Relaxed structures from a DFT study of interstitial H at the intrinsic stacking fault on (111) in AlN (F-43m)

They can include metastable forms and reference structures, such as a clean host or a free molecule. Learned potentials proposed many of the starting structures, and made any amorphous part.

A guest at one site (Al132HN132, charge +1), relaxed in r2SCAN:
265
Lattice="9.2705 -5.3523 0 0 10.7047 0 0 0 27.7095" pbc="T T T"
Al 4.636 -2.677 0.021
Al 7.726 -2.677 0.022
Al 0 -0.001 0.021
Al 3.091 -0.001 0.021
Al 6.181 0 0.021
Al 1.546 2.675 0.022
Al 4.636 2.676 0.022
Al 7.726 2.676 0.021
Al 0.001 5.352 0.021
Al 3.091 5.352 0.021
Al 6.18 5.352 0.021
Al 1.546 8.028 0.021
N 7.726 -2.678 1.916
N 3.091 -0.002 1.915
N 6.181 -0.002 1.916
N 1.546 2.674 1.916
N 4.636 2.674 1.916
N 7.726 2.674 1.916
N 0.001 5.35 1.916
N 3.091 5.35 1.916
N 6.181 5.351 1.916
N 1.546 8.027 1.915
N 4.636 8.027 1.916
N 0 10.703 1.915
Al 4.636 -0.894 2.539
Al 7.726 -0.894 2.539
Al 0 1.782 2.539
Al 3.091 1.782 2.539
Al 6.181 1.782 2.539
Al 1.546 4.458 2.539
Al 4.636 4.458 2.539
Al 7.726 4.458 2.539
Al 0.001 7.134 2.539
Al 3.091 7.134 2.539
Al 6.181 7.135 2.539
Al 1.546 9.811 2.539
N 4.636 -0.895 4.436
N 7.726 -0.895 4.437
N 0 1.781 4.437
N 3.091 1.781 4.437
N 6.181 1.781 4.437
N 1.546 4.456 4.437
N 4.636 4.457 4.437
N 7.726 4.457 4.436
N 0.001 7.133 4.437
N 3.09 7.133 4.437
N 6.18 7.133 4.437
N 1.546 9.809 4.436
Al 6.18 -1.787 5.057
Al 1.546 0.889 5.056
Al 4.636 0.889 5.056
Al 7.726 0.889 5.058
Al 0 3.565 5.057
Al 3.091 3.565 5.057
Al 6.181 3.565 5.057
Al 1.546 6.24 5.056
Al 4.635 6.241 5.058
Al 7.725 6.241 5.056
Al 0 8.917 5.056
Al 3.091 8.917 5.056
N 6.179 -1.788 6.957
N 1.546 0.887 6.957
N 4.636 0.888 6.957
N 7.726 0.887 6.959
N 0 3.563 6.958
N 3.091 3.563 6.958
N 6.182 3.564 6.957
N 1.546 6.237 6.957
N 4.635 6.24 6.959
N 7.725 6.24 6.957
N 0.001 8.915 6.956
N 3.09 8.915 6.956
Al 7.724 -2.68 7.572
Al 3.091 -0.005 7.57
Al 6.181 -0.004 7.575
Al 1.546 2.672 7.572
Al 4.638 2.673 7.572
Al 7.727 2.671 7.575
Al 0 5.347 7.576
Al 3.091 5.347 7.576
Al 6.181 5.348 7.575
Al 1.546 8.02 7.57
Al 4.635 8.024 7.575
Al 0 10.699 7.57
N 7.722 -2.68 9.476
N 3.09 -0.007 9.476
N 6.18 -0.005 9.479
N 1.546 2.67 9.478
N 4.64 2.673 9.476
N 7.728 2.671 9.479
N 0 5.344 9.48
N 3.091 5.344 9.48
N 6.181 5.348 9.479
N 1.546 8.015 9.472
N 4.634 8.023 9.479
N 0.001 10.698 9.476
Al 9.264 -3.571 10.078
Al 4.637 -0.898 10.093
Al 7.724 -0.897 10.094
Al 3.098 1.781 10.078
Al 6.184 1.779 10.094
Al 1.546 4.454 10.096
Al 4.638 4.456 10.094
Al 7.725 4.454 10.093
Al 0 7.128 10.094
Al 3.091 7.128 10.094
Al 6.178 7.132 10.094
Al 1.546 9.794 10.071
N 9.269 -3.579 11.991
N 4.636 -0.897 11.999
N 7.725 -0.899 12.001
N 3.092 1.774 11.991
N 6.183 1.779 11.999
N 1.546 4.45 12.004
N 4.637 4.454 12.001
N 7.725 4.455 11.999
N 0.002 7.13 11.999
N 3.09 7.13 11.999
N 6.179 7.132 11.999
N 1.546 9.786 11.983
Al 1.546 0.855 12.49
Al 6.181 -1.791 12.619
Al 9.265 -1.788 12.61
Al 4.645 0.884 12.614
Al 7.728 0.887 12.617
Al 3.097 3.565 12.61
Al 6.181 3.562 12.619
Al 9.264 3.558 12.611
Al 1.546 6.238 12.619
Al 4.634 6.24 12.617
Al 7.717 6.236 12.614
Al 3.098 8.91 12.611
H 1.545 1.998 14.226
N 3.083 -1.757 14.505
N 6.186 -1.789 14.51
N 4.665 0.881 14.509
N 7.742 0.894 14.506
N 1.546 0.991 14.467
N 0.008 3.543 14.514
N 3.083 3.543 14.514
N 6.176 3.563 14.51
N 1.546 6.244 14.51
N 4.62 6.246 14.507
N 7.697 6.233 14.509
N 0.009 8.948 14.505
Al 4.65 -0.898 15.136
Al 7.726 -0.885 15.131
Al 6.208 1.783 15.134
Al 1.546 4.469 15.145
Al 4.636 4.467 15.131
Al 7.712 4.454 15.136
Al 0.008 7.143 15.13
Al 3.083 7.143 15.13
Al 6.153 7.135 15.134
Al 1.546 9.791 15.141
Al 9.131 -3.549 15.206
Al 3.231 1.803 15.206
N 6.178 -3.567 17.015
N 9.261 -3.568 17.042
N 1.546 -0.864 16.999
N 4.639 -0.888 17.016
N 7.73 -0.889 17.012
N 3.101 1.784 17.042
N 6.183 1.785 17.015
N 1.546 4.463 17.022
N 4.631 4.463 17.012
N 7.722 4.464 17.016
N 0.004 7.148 17.011
N 3.087 7.148 17.011
Al 3.094 -1.775 17.643
Al 6.185 -1.782 17.645
Al 7.732 0.897 17.643
Al 6.177 3.57 17.645
Al 9.267 3.577 17.643
Al 4.63 6.25 17.643
Al 1.546 6.253 17.645
Al 1.546 0.902 17.665
Al 4.654 0.886 17.666
Al -0.001 3.582 17.66
Al 3.092 3.582 17.66
Al 7.708 6.238 17.666
N 7.722 -4.459 19.543
N 3.088 -1.777 19.527
N 6.183 -1.781 19.531
N 1.546 0.897 19.54
N 4.64 0.894 19.543
N 7.729 0.896 19.53
N 0.001 3.572 19.539
N 3.091 3.572 19.539
N 6.179 3.572 19.531
N 1.546 6.249 19.531
N 4.633 6.248 19.53
N 0.003 8.928 19.527
Al 9.269 -5.349 20.176
Al 4.635 -2.672 20.167
Al 7.725 -2.672 20.176
Al 3.092 0.003 20.176
Al 6.187 0.002 20.174
Al 1.546 2.682 20.179
Al 4.637 2.68 20.176
Al 7.727 2.681 20.167
Al 0.002 5.358 20.173
Al 3.089 5.358 20.173
Al 6.175 5.354 20.174
Al 1.546 8.033 20.168
N 4.635 -2.673 22.054
N 7.726 -2.674 22.06
N 0 0.002 22.059
N 3.091 0.002 22.059
N 6.183 0.002 22.059
N 1.546 2.679 22.062
N 4.636 2.679 22.06
N 7.727 2.68 22.054
N 0.001 5.356 22.058
N 3.09 5.356 22.058
N 6.178 5.354 22.059
N 1.546 8.032 22.055
Al 6.18 -3.566 22.692
Al 1.546 -0.89 22.693
Al 4.637 -0.89 22.692
Al 7.727 -0.89 22.694
Al 0 1.786 22.695
Al 3.091 1.786 22.695
Al 6.182 1.787 22.692
Al 1.546 4.463 22.694
Al 4.634 4.463 22.694
Al 7.725 4.463 22.692
Al 0.001 7.14 22.691
Al 3.09 7.14 22.691
N 6.18 -3.567 24.58
N 1.546 -0.891 24.581
N 4.636 -0.891 24.58
N 7.727 -0.891 24.582
N 0 1.785 24.582
N 3.091 1.785 24.582
N 6.182 1.785 24.58
N 1.546 4.462 24.582
N 4.635 4.461 24.582
N 7.725 4.461 24.58
N 0.001 7.138 24.58
N 3.091 7.138 24.58
Al 7.725 -4.459 25.212
Al 3.091 -1.783 25.212
Al 6.181 -1.783 25.212
Al 1.546 0.893 25.213
Al 4.637 0.893 25.212
Al 7.727 0.893 25.212
Al 0.001 3.569 25.213
Al 3.09 3.569 25.213
Al 6.181 3.569 25.212
Al 1.546 6.246 25.212
Al 4.635 6.246 25.212
Al 0 8.922 25.212
N 7.726 -4.461 27.103
N 3.091 -1.784 27.103
N 6.181 -1.784 27.103
N 1.546 0.892 27.104
N 4.636 0.892 27.103
N 7.726 0.892 27.103
N 0.001 3.568 27.104
N 3.091 3.568 27.104
N 6.181 3.568 27.103
N 1.546 6.244 27.103
N 4.635 6.244 27.103
N 0 8.92 27.103

A guest at one site (Al132HN132, charge +1), relaxed in r2SCAN:
265
Lattice="9.2705 -5.3523 0 0 10.7047 0 0 0 27.7095" pbc="T T T"
Al 4.637 -2.677 0.006
Al 7.722 -2.663 0.002
Al 3.104 -0.003 0.002
Al 6.181 0 0.003
Al 1.55 2.689 0.002
Al 4.634 2.676 0.006
Al 7.716 2.666 0.002
Al 6.167 5.349 0.002
Al 0 5.354 0.006
Al 3.09 5.352 0.003
Al 1.555 8.018 0.002
N 4.637 -2.677 1.906
N 7.713 -2.659 1.901
N 3.112 0.002 1.901
N 6.181 0 1.902
N 1.558 2.694 1.901
N 4.635 2.676 1.906
N 7.717 2.657 1.901
N 0 5.354 1.906
N 3.09 5.352 1.902
N 6.159 5.354 1.901
N 1.554 8.009 1.901
N 0 0 2.026
Al 6.175 -3.565 2.54
Al 1.671 -0.965 2.539
Al 4.656 -0.897 2.539
Al 7.72 -0.872 2.539
Al 3.097 1.788 2.54
Al 6.166 1.769 2.539
Al 0 1.929 2.539
Al 7.6 4.388 2.539
Al 1.551 4.481 2.539
Al 4.615 4.455 2.539
Al 0 7.129 2.54
Al 3.105 7.121 2.539
H 0 0 3.064
N 6.179 -3.567 4.428
N 1.542 -0.89 4.414
N 4.635 -0.892 4.429
N 7.726 -0.893 4.429
N 0 1.78 4.414
N 3.092 1.785 4.428
N 6.181 1.785 4.429
N 1.545 4.459 4.429
N 4.636 4.461 4.429
N 7.729 4.462 4.414
N 0 7.134 4.428
N 3.09 7.137 4.429
Al 7.713 -4.453 5.071
Al 3.098 -1.788 5.073
Al 6.18 -1.783 5.068
Al 1.558 0.899 5.071
Al 4.637 0.892 5.068
Al 7.725 0.891 5.068
Al 0 3.577 5.073
Al 3.091 3.57 5.068
Al 6.173 3.564 5.073
Al 1.546 6.243 5.068
Al 4.634 6.244 5.068
Al 0 8.906 5.071
N 7.726 -4.461 6.95
N 3.089 -1.783 6.954
N 6.18 -1.784 6.954
N 1.545 0.892 6.95
N 4.636 0.893 6.954
N 7.726 0.892 6.954
N 0 3.566 6.954
N 3.091 3.568 6.954
N 6.183 3.569 6.954
N 1.545 6.244 6.954
N 4.635 6.245 6.954
N 0 8.921 6.95
Al 4.636 -2.676 7.593
Al 7.724 -2.675 7.593
Al 0 0 7.591
Al 3.092 0.001 7.593
Al 6.181 0 7.592
Al 1.547 2.677 7.593
Al 4.636 2.676 7.593
Al 7.726 2.675 7.593
Al 0 5.352 7.593
Al 3.09 5.352 7.592
Al 6.179 5.353 7.593
Al 1.545 8.027 7.593
N 4.635 -2.676 9.479
N 7.726 -2.677 9.479
N 0 0 9.477
N 3.09 0 9.479
N 6.181 0 9.479
N 1.546 2.676 9.479
N 4.636 2.677 9.479
N 7.726 2.676 9.479
N 0 5.352 9.479
N 3.09 5.352 9.479
N 6.181 5.353 9.479
N 1.545 8.029 9.479
Al 6.18 -3.568 10.115
Al 1.545 -0.892 10.114
Al 4.635 -0.892 10.115
Al 7.725 -0.892 10.115
Al 0 1.784 10.114
Al 3.091 1.784 10.115
Al 6.181 1.784 10.115
Al 1.546 4.46 10.115
Al 4.636 4.461 10.115
Al 7.726 4.46 10.114
Al 0 7.136 10.115
Al 3.09 7.136 10.115
N 6.18 -3.568 12.003
N 1.545 -0.892 12.003
N 4.635 -0.892 12.003
N 7.726 -0.892 12.003
N 0 1.784 12.003
N 3.091 1.784 12.003
N 6.181 1.784 12.003
N 1.545 4.46 12.003
N 4.636 4.46 12.003
N 7.726 4.46 12.003
N 0 7.136 12.003
N 3.09 7.137 12.003
Al 7.726 -4.46 12.635
Al 3.09 -1.784 12.635
Al 6.18 -1.784 12.636
Al 1.545 0.892 12.635
Al 4.636 0.892 12.636
Al 7.726 0.892 12.636
Al 0 3.568 12.635
Al 3.091 3.568 12.636
Al 6.181 3.568 12.635
Al 1.545 6.244 12.636
Al 4.635 6.245 12.636
Al 0 8.921 12.635
N 7.726 -4.46 14.518
N 3.09 -1.784 14.518
N 6.181 -1.784 14.518
N 1.545 0.892 14.518
N 4.635 0.892 14.518
N 7.726 0.892 14.518
N 0 3.568 14.518
N 3.09 3.568 14.518
N 6.181 3.568 14.518
N 1.545 6.244 14.518
N 4.635 6.244 14.518
N 0 8.921 14.518
Al 6.181 -3.568 15.137
Al 1.545 -0.892 15.137
Al 4.635 -0.892 15.137
Al 7.726 -0.892 15.137
Al 0 1.784 15.137
Al 3.09 1.784 15.137
Al 6.181 1.784 15.137
Al 1.545 4.46 15.137
Al 4.636 4.46 15.137
Al 7.726 4.46 15.137
Al 0 7.137 15.137
Al 3.09 7.137 15.137
N 6.181 -3.568 17.022
N 1.545 -0.892 17.023
N 4.636 -0.892 17.022
N 7.726 -0.892 17.022
N 0 1.784 17.023
N 3.09 1.784 17.022
N 6.18 1.784 17.022
N 1.545 4.46 17.022
N 4.635 4.46 17.022
N 7.726 4.46 17.023
N 0 7.137 17.022
N 3.091 7.137 17.022
Al 7.726 -4.46 17.638
Al 3.091 -1.784 17.638
Al 6.181 -1.784 17.637
Al 1.545 0.892 17.638
Al 4.635 0.892 17.637
Al 7.726 0.892 17.637
Al 0 3.568 17.638
Al 3.09 3.568 17.637
Al 6.18 3.568 17.638
Al 1.545 6.245 17.637
Al 4.636 6.244 17.637
Al 0 8.921 17.638
N 7.726 -4.46 19.537
N 3.091 -1.784 19.536
N 6.181 -1.784 19.535
N 1.545 0.892 19.537
N 4.635 0.892 19.535
N 7.726 0.893 19.535
N 0 3.569 19.536
N 3.09 3.568 19.535
N 6.18 3.568 19.536
N 1.545 6.245 19.535
N 4.636 6.244 19.535
N 0 8.921 19.537
Al 4.637 -2.677 20.157
Al 7.726 -2.676 20.158
Al 0 0 20.159
Al 3.09 0 20.158
Al 6.181 0 20.156
Al 1.545 2.676 20.158
Al 4.634 2.676 20.157
Al 7.726 2.677 20.158
Al 0 5.354 20.157
Al 3.09 5.352 20.156
Al 6.181 5.352 20.158
Al 1.545 8.029 20.158
N 4.637 -2.677 22.058
N 7.727 -2.677 22.06
N 0 0 22.062
N 3.089 -0.001 22.06
N 6.181 0 22.056
N 1.544 2.676 22.06
N 4.634 2.675 22.058
N 7.726 2.677 22.06
N 0 5.355 22.058
N 3.09 5.352 22.056
N 6.182 5.352 22.06
N 1.545 8.03 22.06
Al 6.182 -3.569 22.677
Al 1.545 -0.892 22.679
Al 4.636 -0.893 22.674
Al 7.726 -0.891 22.674
Al 0 1.784 22.679
Al 3.089 1.783 22.677
Al 6.18 1.784 22.674
Al 1.545 4.461 22.674
Al 4.635 4.46 22.674
Al 7.726 4.46 22.679
Al 0 7.138 22.677
Al 3.091 7.136 22.674
N 6.184 -3.57 24.584
N 1.544 -0.891 24.588
N 4.636 -0.892 24.576
N 7.726 -0.892 24.576
N 0 1.783 24.588
N 3.087 1.782 24.584
N 6.18 1.784 24.576
N 1.545 4.461 24.576
N 4.635 4.46 24.576
N 7.727 4.461 24.588
N 0 7.141 24.584
N 3.091 7.137 24.576
Al 7.726 -4.461 25.2
Al 3.093 -1.786 25.193
Al 6.18 -1.783 25.192
Al 1.545 0.892 25.2
Al 4.637 0.892 25.192
Al 7.725 0.891 25.192
Al 0 3.571 25.193
Al 3.091 3.569 25.192
Al 6.178 3.567 25.193
Al 1.546 6.244 25.192
Al 4.634 6.244 25.192
Al 0 8.921 25.2
N 7.733 -4.464 27.127
N 3.091 -1.784 27.097
N 6.179 -1.784 27.094
N 1.538 0.888 27.127
N 4.637 0.893 27.094
N 7.726 0.891 27.094
N 0 3.569 27.097
N 3.092 3.568 27.094
N 6.18 3.568 27.097
N 1.545 6.243 27.094
N 4.635 6.246 27.094
N 0 8.929 27.127
Al 0 0 27.691

A guest at one site (Al132HN132, charge +1), relaxed in r2SCAN:
265
Lattice="9.2705 -5.3523 0 0 10.7047 0 0 0 27.7095" pbc="T T T"
Al 4.643 -2.681 0.009
Al 7.736 -2.667 0.003
Al 3.109 -0.005 0.001
Al 6.187 -0.005 0.008
Al 1.556 2.682 0.005
Al 4.642 2.672 0.009
Al 7.726 2.664 0.005
Al 0.007 5.349 0.009
Al 3.098 5.349 0.008
Al 6.178 5.339 0.003
Al 1.559 8.015 0.001
H 8.344 -4.818 1.493
N 9.179 -5.3 1.877
N 4.632 -2.674 1.908
N 7.736 -2.687 1.914
N 3.062 0.008 1.903
N 6.17 -0.008 1.907
N 1.561 2.692 1.911
N 4.638 2.678 1.91
N 7.72 2.654 1.911
N -0.001 5.349 1.91
N 6.195 5.349 1.914
N 3.092 5.366 1.907
N 1.524 8.049 1.903
Al 1.562 -0.901 2.545
Al 4.625 -0.893 2.54
Al 7.718 -0.884 2.543
Al 3.098 1.793 2.547
Al 6.166 1.766 2.544
Al 9.267 1.773 2.547
Al 1.554 4.482 2.544
Al 4.625 4.463 2.543
Al 3.086 7.146 2.54
Al 6.169 -3.562 2.552
Al 0.037 1.906 2.611
Al 7.638 4.367 2.611
N 6.174 -3.565 4.435
N 1.517 -0.876 4.413
N 4.622 -0.887 4.429
N 7.719 -0.889 4.433
N 3.085 1.788 4.434
N 6.173 1.786 4.434
N 9.265 1.787 4.434
N 1.54 4.466 4.434
N 4.629 4.465 4.433
N 3.079 7.146 4.429
N 9.268 -3.556 4.457
N 7.714 4.456 4.457
Al 7.713 -4.453 5.081
Al 3.079 -1.778 5.066
Al 6.17 -1.778 5.071
Al 9.264 -1.762 5.09
Al 1.546 0.902 5.082
Al 4.628 0.894 5.074
Al 7.718 0.895 5.073
Al 3.084 3.573 5.073
Al 6.159 3.563 5.09
Al 9.263 3.563 5.082
Al 1.54 6.249 5.074
Al 4.625 6.25 5.071
N 7.719 -4.457 6.961
N 3.079 -1.778 6.951
N 6.173 -1.78 6.956
N 9.264 -1.778 6.967
N 1.54 0.894 6.961
N 4.629 0.895 6.959
N 7.72 0.896 6.959
N 3.084 3.571 6.959
N 6.172 3.57 6.967
N 9.266 3.572 6.961
N 1.54 6.248 6.959
N 4.628 6.249 6.956
Al 9.264 -5.349 7.6
Al 4.627 -2.671 7.592
Al 7.717 -2.671 7.599
Al 3.086 0.003 7.598
Al 6.175 0.004 7.596
Al 9.265 0.007 7.601
Al 1.54 2.68 7.6
Al 4.627 2.677 7.601
Al 7.719 2.679 7.6
Al 3.084 5.355 7.596
Al 6.172 5.357 7.599
Al 1.54 8.031 7.598
N 9.266 -5.35 9.484
N 4.63 -2.673 9.48
N 7.72 -2.673 9.484
N 3.086 0.002 9.483
N 6.177 0.003 9.483
N 9.267 0.004 9.486
N 1.541 2.678 9.485
N 4.63 2.678 9.486
N 7.722 2.679 9.485
N 3.086 5.354 9.483
N 6.175 5.355 9.484
N 1.542 8.031 9.483
Al 6.175 -3.565 10.117
Al 9.266 -3.566 10.119
Al 1.541 -0.89 10.118
Al 4.632 -0.89 10.117
Al 7.722 -0.889 10.119
Al 3.086 1.786 10.12
Al 6.177 1.786 10.119
Al 9.267 1.787 10.12
Al 1.542 4.463 10.119
Al 4.631 4.462 10.119
Al 7.721 4.463 10.119
Al 3.087 7.139 10.117
N 6.178 -3.567 12.006
N 9.268 -3.567 12.007
N 1.543 -0.891 12.007
N 4.633 -0.891 12.006
N 7.724 -0.891 12.007
N 3.088 1.785 12.008
N 6.179 1.785 12.007
N 9.269 1.786 12.008
N 1.543 4.461 12.007
N 4.633 4.461 12.007
N 7.723 4.462 12.007
N 3.088 7.138 12.006
Al 7.723 -4.459 12.638
Al 3.089 -1.783 12.637
Al 6.179 -1.783 12.637
Al 9.269 -1.783 12.638
Al 1.543 0.893 12.638
Al 4.634 0.893 12.638
Al 7.724 0.893 12.638
Al 3.089 3.569 12.638
Al 6.179 3.569 12.638
Al 9.269 3.57 12.638
Al 1.544 6.246 12.638
Al 4.633 6.245 12.637
N 7.725 -4.46 14.519
N 3.09 -1.784 14.519
N 6.18 -1.784 14.519
N 1.545 0.892 14.52
N 4.635 0.892 14.52
N 7.726 0.892 14.52
N 0 3.568 14.52
N 3.09 3.568 14.52
N 6.18 3.568 14.52
N 1.545 6.244 14.52
N 4.635 6.244 14.519
N 0 8.921 14.52
Al 6.181 -3.568 15.137
Al 1.546 -0.892 15.137
Al 4.636 -0.892 15.137
Al 7.726 -0.892 15.137
Al 0 1.784 15.137
Al 3.091 1.784 15.137
Al 6.181 1.784 15.137
Al 1.546 4.46 15.137
Al 4.636 4.46 15.137
Al 7.726 4.46 15.137
Al 0 7.136 15.137
Al 3.091 7.136 15.137
N 6.182 -3.569 17.023
N 1.548 -0.893 17.022
N 4.638 -0.893 17.022
N 7.728 -0.893 17.022
N 0.002 1.783 17.022
N 3.093 1.783 17.022
N 6.183 1.783 17.022
N 1.547 4.459 17.022
N 4.638 4.459 17.022
N 7.728 4.459 17.022
N 0.002 7.135 17.022
N 3.092 7.135 17.022
Al 7.728 -4.462 17.636
Al 3.093 -1.786 17.636
Al 6.183 -1.785 17.636
Al 1.548 0.891 17.635
Al 4.638 0.891 17.636
Al 7.728 0.891 17.636
Al 0.002 3.567 17.636
Al 3.093 3.567 17.636
Al 6.183 3.567 17.636
Al 1.548 6.243 17.636
Al 4.638 6.243 17.636
Al 0.003 8.919 17.635
N 7.73 -4.463 19.534
N 3.095 -1.787 19.534
N 6.185 -1.786 19.535
N 1.55 0.889 19.534
N 4.64 0.89 19.534
N 7.73 0.89 19.534
N 0.004 3.565 19.534
N 3.095 3.566 19.534
N 6.185 3.566 19.534
N 1.549 6.241 19.534
N 4.639 6.242 19.535
N 0.005 8.918 19.534
Al 4.64 -2.679 20.155
Al 7.73 -2.679 20.154
Al 0.005 -0.003 20.153
Al 3.095 -0.003 20.154
Al 6.185 -0.002 20.155
Al 1.55 2.673 20.154
Al 4.641 2.674 20.153
Al 7.73 2.674 20.154
Al 0.005 5.349 20.153
Al 3.095 5.35 20.155
Al 6.185 5.35 20.154
Al 1.55 8.025 20.153
N 4.641 -2.679 22.057
N 7.731 -2.68 22.056
N 0.006 -0.004 22.055
N 3.097 -0.003 22.055
N 6.187 -0.003 22.056
N 1.552 2.672 22.055
N 4.644 2.674 22.054
N 7.733 2.673 22.055
N 0.006 5.346 22.054
N 3.097 5.349 22.056
N 6.187 5.35 22.056
N 1.551 8.024 22.055
Al 6.186 -3.571 22.673
Al 1.553 -0.896 22.668
Al 4.642 -0.895 22.673
Al 7.732 -0.896 22.673
Al 0.006 1.781 22.67
Al 3.1 1.782 22.668
Al 6.188 1.781 22.672
Al 1.552 4.456 22.672
Al 4.642 4.457 22.673
Al 7.732 4.457 22.67
Al 0.007 7.129 22.668
Al 3.097 7.132 22.673
N 6.188 -3.572 24.579
N 1.553 -0.896 24.574
N 4.643 -0.896 24.578
N 7.733 -0.899 24.577
N 0.008 1.779 24.577
N 3.106 1.784 24.57
N 6.191 1.78 24.576
N 1.554 4.454 24.576
N 4.645 4.457 24.577
N 7.734 4.456 24.577
N 0.008 7.123 24.57
N 3.097 7.132 24.578
Al 7.73 -4.463 25.183
Al 3.1 -1.79 25.192
Al 6.188 -1.788 25.193
Al 1.566 0.894 25.169
Al 4.647 0.889 25.192
Al 7.733 0.884 25.193
Al 0.009 3.565 25.192
Al 3.101 3.566 25.193
Al 6.187 3.562 25.192
Al 1.554 6.236 25.192
Al 4.642 6.24 25.193
Al 0.009 8.902 25.169
N 7.746 -4.472 27.109
N 3.098 -1.788 27.097
N 6.189 -1.791 27.099
N 1.571 0.895 27.081
N 4.646 0.889 27.097
N 7.733 0.885 27.098
N 0.01 3.564 27.097
N 3.1 3.565 27.098
N 6.189 3.562 27.097
N 1.553 6.237 27.097
N 4.646 6.24 27.099
N 0.011 8.897 27.081
Al 0.051 -0.029 27.573
